Relaxed structures from a DFT study of Sc substituting for Al at the Σ5 (210)[001] symmetric tilt grain boundary in L12 Al3Sc

They can include metastable forms and reference structures, such as a clean host or a free molecule. Learned potentials proposed many of the starting structures, and made any amorphous part.

A slab (Al125Sc43), relaxed in r2SCAN with the first 24 atoms held:
168
Lattice="12.2598 0 0 0 9.1379 0 0 0 38.92" pbc="T T F"
Al 0.001 6.84 17.536
Al 4.088 6.84 17.536
Al 8.174 6.84 17.536
Al 2.044 8.568 18.208
Al 6.131 8.568 18.208
Al 10.217 8.568 18.208
Sc 0.001 3.914 18.576
Sc 4.088 3.914 18.576
Sc 8.174 3.914 18.576
Al 2.044 6.105 19.265
Al 6.131 6.105 19.265
Al 10.217 6.105 19.265
Al 2.044 1.536 19.653
Al 6.131 1.536 19.653
Al 10.217 1.536 19.653
Sc 0.001 8.483 20.342
Sc 4.088 8.483 20.342
Sc 8.174 8.483 20.342
Al 2.044 3.999 20.71
Al 6.131 3.999 20.71
Al 10.217 3.999 20.71
Al 0.001 2.271 21.382
Al 4.088 2.271 21.382
Al 8.174 2.271 21.382
Al 2.037 7.72 6.491
Al 6.124 7.72 6.491
Al 10.211 7.72 6.491
Sc 4.082 0.464 7.272
Sc 8.169 0.464 7.272
Sc 12.255 0.464 7.272
Al 2.037 5.133 7.478
Al 6.123 5.134 7.478
Al 10.21 5.133 7.478
Al 4.082 6.812 8.111
Al 8.168 6.812 8.111
Al 12.255 6.812 8.111
Al 2.04 2.31 8.267
Al 6.127 2.31 8.267
Al 10.214 2.31 8.267
Al 2.039 8.659 9.119
Al 6.126 8.659 9.118
Al 10.212 8.659 9.119
Sc 4.082 4.131 9.238
Sc 8.169 4.131 9.238
Sc 12.256 4.131 9.238
Al 4.083 1.379 10.036
Al 8.169 1.379 10.036
Al 12.256 1.379 10.036
Al 2.039 5.966 10.126
Al 6.125 5.966 10.126
Al 10.212 5.966 10.126
Al 2.04 3.199 11.014
Al 6.127 3.199 11.014
Al 10.213 3.199 11.014
Sc 4.082 7.789 11.017
Sc 8.169 7.789 11.017
Sc 12.256 7.789 11.017
Al 2.04 0.477 11.905
Al 6.127 0.477 11.905
Al 10.213 0.477 11.905
Al 4.083 5.047 11.951
Al 8.169 5.047 11.951
Al 12.256 5.047 11.951
Sc 4.083 2.3 12.838
Sc 8.17 2.3 12.838
Sc 12.257 2.3 12.838
Al 2.041 6.867 12.858
Al 6.127 6.867 12.858
Al 10.214 6.867 12.858
Al 2.041 4.129 13.798
Al 6.128 4.129 13.798
Al 10.214 4.129 13.798
Al 4.083 8.696 13.765
Al 8.17 8.696 13.765
Al 12.257 8.696 13.765
Al 2.04 1.37 14.644
Al 6.127 1.37 14.644
Al 10.213 1.37 14.644
Sc 4.084 5.965 14.72
Sc 8.171 5.965 14.72
Sc 12.257 5.965 14.721
Al -0.001 3.232 15.619
Al 4.086 3.232 15.618
Al 8.172 3.232 15.618
Al 2.041 7.781 15.586
Al 6.127 7.781 15.586
Al 10.214 7.781 15.586
Sc -0.001 0.467 16.506
Sc 4.086 0.467 16.506
Sc 8.173 0.467 16.506
Al 2.042 5.037 16.596
Al 6.129 5.037 16.596
Al 10.215 5.037 16.596
Al 2.044 2.37 17.192
Al 6.13 2.37 17.192
Al 10.216 2.37 17.192
Al 2.04 6.941 21.726
Al 6.13 6.941 21.726
Al 10.22 6.941 21.726
Al 2.039 0.47 22.323
Al 6.129 0.47 22.322
Al 10.22 0.47 22.323
Sc 0 5.037 22.413
Sc 4.085 5.04 22.408
Sc 8.175 5.039 22.408
Al 2.039 3.215 23.334
Al 6.128 3.214 23.328
Al 10.218 3.214 23.334
Al -0.001 7.803 23.303
Al 4.083 7.804 23.297
Al 8.176 7.804 23.297
Sc 4.078 1.398 24.199
Sc 8.179 1.398 24.198
Sc 12.258 1.395 24.205
Al 2.037 5.941 24.275
Al 6.128 5.941 24.268
Al 10.219 5.941 24.275
Al 4.082 4.129 25.145
Al 8.173 4.129 25.146
Al 2.037 8.696 25.123
Al 6.128 8.698 25.11
Al 10.22 8.696 25.123
Al 12.258 4.128 25.156
Al 6.128 2.304 26.046
Al 2.037 2.293 26.074
Al 10.219 2.292 26.073
Sc 4.079 6.87 26.072
Sc 8.178 6.869 26.072
Sc 12.258 6.872 26.094
Al 4.078 0.479 26.957
Al 8.176 0.479 26.957
Al 12.258 0.476 26.995
Al 2.043 5.047 27.028
Al 6.129 5.043 26.994
Al 10.214 5.047 27.026
Sc 4.092 3.216 27.881
Sc 8.163 3.215 27.881
Sc 12.257 3.226 27.893
Al 2.048 7.776 27.915
Al 6.128 7.767 27.869
Al 10.207 7.775 27.915
Al 2.028 1.405 28.848
Al 6.128 1.405 28.776
Al 10.226 1.404 28.847
Al 4.093 5.938 28.866
Al 8.163 5.937 28.865
Al 12.257 5.93 28.897
Sc 12.256 8.636 29.743
Sc 4.122 8.698 29.652
Sc 8.133 8.698 29.652
Al 2.05 4.109 29.833
Al 6.128 4.068 29.779
Al 10.204 4.108 29.834
Al 6.128 6.885 30.6
Al 8.169 2.259 30.749
Al 2.113 6.871 30.657
Al 10.141 6.871 30.656
Al 4.085 2.259 30.75
Sc 12.257 2.26 30.977
Al 2.131 0.502 31.48
Al 10.125 0.502 31.481
Al 6.125 0.581 31.462
Sc 4.185 5.066 31.654
Sc 8.069 5.068 31.655
Sc 12.256 5.159 31.724
Al 6.127 3.099 32.446
Al 2.187 3.221 32.476
Al 10.062 3.219 32.475

A slab (Al125Sc43), relaxed in r2SCAN with the first 24 atoms held:
168
Lattice="12.2598 0 0 0 9.1379 0 0 0 38.92" pbc="T T F"
Al 0.001 6.84 17.536
Al 4.088 6.84 17.536
Al 8.174 6.84 17.536
Al 2.044 8.568 18.208
Al 6.131 8.568 18.208
Al 10.217 8.568 18.208
Sc 0.001 3.914 18.576
Sc 4.088 3.914 18.576
Sc 8.174 3.914 18.576
Al 2.044 6.105 19.265
Al 6.131 6.105 19.265
Al 10.217 6.105 19.265
Al 2.044 1.536 19.653
Al 6.131 1.536 19.653
Al 10.217 1.536 19.653
Sc 0.001 8.483 20.342
Sc 4.088 8.483 20.342
Sc 8.174 8.483 20.342
Al 2.044 3.999 20.71
Al 6.131 3.999 20.71
Al 10.217 3.999 20.71
Al 0.001 2.271 21.382
Al 4.088 2.271 21.382
Al 8.174 2.271 21.382
Al 2.038 7.723 6.492
Al 6.124 7.723 6.491
Al 10.211 7.723 6.492
Sc 4.082 0.468 7.271
Sc 8.169 0.468 7.272
Sc 12.256 0.468 7.272
Al 2.037 5.137 7.479
Al 6.124 5.137 7.479
Al 10.21 5.137 7.479
Al 4.082 6.814 8.111
Al 8.169 6.815 8.111
Al 12.255 6.814 8.111
Al 2.041 2.313 8.267
Al 6.128 2.313 8.267
Al 10.214 2.313 8.267
Al 2.04 8.661 9.118
Al 6.126 8.661 9.118
Al 10.213 8.661 9.118
Sc 4.083 4.133 9.239
Sc 8.169 4.133 9.239
Sc 12.256 4.133 9.238
Al 4.083 1.381 10.036
Al 8.17 1.381 10.036
Al 12.256 1.381 10.036
Al 2.039 5.968 10.127
Al 6.126 5.969 10.127
Al 10.212 5.969 10.127
Al 2.04 3.201 11.014
Al 6.127 3.201 11.014
Al 10.213 3.201 11.014
Sc 4.083 7.792 11.017
Sc 8.17 7.792 11.017
Sc 12.256 7.792 11.017
Al 2.041 0.479 11.905
Al 6.127 0.479 11.906
Al 10.214 0.479 11.906
Al 4.083 5.049 11.952
Al 8.17 5.049 11.951
Al 12.256 5.049 11.952
Sc 4.084 2.301 12.838
Sc 8.171 2.301 12.838
Sc 12.257 2.301 12.838
Al 2.041 6.868 12.859
Al 6.128 6.868 12.858
Al 10.214 6.868 12.859
Al 2.041 4.13 13.799
Al 6.128 4.13 13.799
Al 10.214 4.13 13.799
Al 4.084 8.697 13.766
Al 8.17 8.697 13.765
Al 12.257 8.697 13.765
Al 2.04 1.371 14.645
Al 6.127 1.371 14.644
Al 10.213 1.371 14.644
Sc 4.084 5.966 14.721
Sc 8.171 5.966 14.72
Sc 12.258 5.965 14.721
Al -0.001 3.233 15.619
Al 4.086 3.233 15.619
Al 8.172 3.233 15.618
Al 2.041 7.782 15.587
Al 6.127 7.782 15.586
Al 10.214 7.782 15.586
Sc -0.001 0.468 16.507
Sc 4.087 0.468 16.507
Sc 8.173 0.468 16.507
Al 2.043 5.038 16.597
Al 6.129 5.038 16.596
Al 10.215 5.038 16.596
Al 2.043 2.37 17.192
Al 6.13 2.37 17.192
Al 10.217 2.37 17.192
Al 2.043 6.938 21.726
Al 6.13 6.939 21.727
Al 10.217 6.94 21.727
Al 2.042 0.467 22.322
Al 6.129 0.468 22.32
Al 10.216 0.469 22.32
Sc 0 5.036 22.415
Sc 4.086 5.036 22.414
Sc 8.173 5.036 22.41
Al 2.042 3.21 23.328
Al 6.127 3.213 23.333
Al 10.215 3.212 23.333
Al 4.086 7.802 23.299
Al 8.173 7.802 23.299
Al 12.259 7.802 23.299
Sc 0 1.397 24.201
Sc 4.083 1.397 24.201
Sc 8.172 1.397 24.195
Al 2.042 5.94 24.28
Al 6.13 5.94 24.275
Al 10.213 5.941 24.275
Al 2.042 8.691 25.119
Al 6.129 8.699 25.12
Al 10.214 8.698 25.12
Al 0.001 4.131 25.155
Al 4.082 4.131 25.154
Al 8.171 4.13 25.153
Al 6.14 2.296 26.05
Al 2.042 2.298 26.065
Al 10.204 2.296 26.05
Sc 4.085 6.87 26.081
Sc 8.171 6.876 26.083
Sc 12.258 6.87 26.082
Al 4.088 0.467 26.964
Al 8.17 0.482 26.968
Al 12.253 0.467 26.964
Al 6.135 5.057 27.015
Al 10.208 5.056 27.015
Al 2.041 5.04 27.061
Sc 4.131 3.2 27.871
Sc 8.171 3.232 27.907
Sc 12.211 3.199 27.873
Al 2.042 7.75 27.922
Al 6.125 7.768 27.908
Al 10.217 7.768 27.91
Al 2.041 1.378 28.766
Al 6.138 1.393 28.8
Al 10.203 1.392 28.8
Al 4.097 5.942 28.922
Al 12.244 5.941 28.922
Al 8.171 5.956 28.881
Sc -0.001 8.713 29.691
Sc 4.084 8.716 29.689
Sc 8.17 8.699 29.679
Al 6.117 4.081 29.814
Al 10.224 4.083 29.814
Sc 2.038 4.033 29.935
Al 2.044 6.867 30.684
Al 6.133 6.903 30.653
Al 10.207 6.903 30.655
Al 8.17 2.24 30.787
Al 4.131 2.246 30.858
Al 12.207 2.242 30.862
Al 2.041 0.602 31.49
Al 6.139 0.571 31.454
Al 10.197 0.569 31.453
Sc 8.17 5.044 31.64
Sc 4.195 5.053 31.772
Sc 12.141 5.055 31.775
Al 6.204 3.122 32.468
Al 10.131 3.121 32.469
Al 2.038 3.04 32.594
